Monoclinic Ca2Fe2Sn2C from first principles

Ca2Fe2Sn2C was derived from Ca2Fe2Ge2C (C2/m; itself a constructed crystal) by replacing Ge by Sn.

How was it computed?
PBEsol: plane-wave DFT (VASP), gave the structure
PET-OMat-S: machine-learned potential, relaxed for itself

Computing times, on virtual CPUs of a shared Intel Xeon server
Method | k-points | One run
PBEsol (VASP) | 11×11×7 | not given
r2SCAN (GPAW) | 11×11×7 | 21 min on 8 CPUs
PET-OMat-S | n/a | under 1 s on 1 CPU
One run is the wall time to compute the 7-atom cell from scratch, at fixed geometry with those k-points, plus any analysis of its bands, orbitals and charges, which differs between methods.

The properties listed below are for a state with no moment on Fe. The formation energy's elemental references include diamond-cubic C. The density of states is a broadened average over interpolated bands, and can be 20% or more from the value at the Fermi level itself.

Where are the atoms?
The crystal is monoclinic (C2/m). Its primitive cell in POSCAR format:
Ca2Fe2Sn2C
1.0
5.5629 -2.0815 0.0145
5.5629 2.0815 0.0145
-4.5678 0 5.6989
C Ca Fe Sn
1 2 2 2
Direct
0 0 0
0.4479 0.4479 0.7265
0.5521 0.5521 0.2735
0.184 0.184 0.0789
0.816 0.816 0.9211
0.1668 0.1668 0.7174
0.8332 0.8332 0.2826

What does the calculation predict?
Property | PBEsol | PET-OMat-S
Formation energy (eV/atom) | −0.272 | −0.227
Volume per atom (Å³) | 18.89 | 19.86
Bulk modulus (GPa) | n/a | 61
Density of states at E_F (states/eV per atom) | 0.53 | n/a

It has no band gap in PBEsol, and the states at the Fermi level are mainly Fe d.

What is known of its stability?
At 0 K, PET-OMat-S finds no imaginary vibration in a supercell of 56 atoms.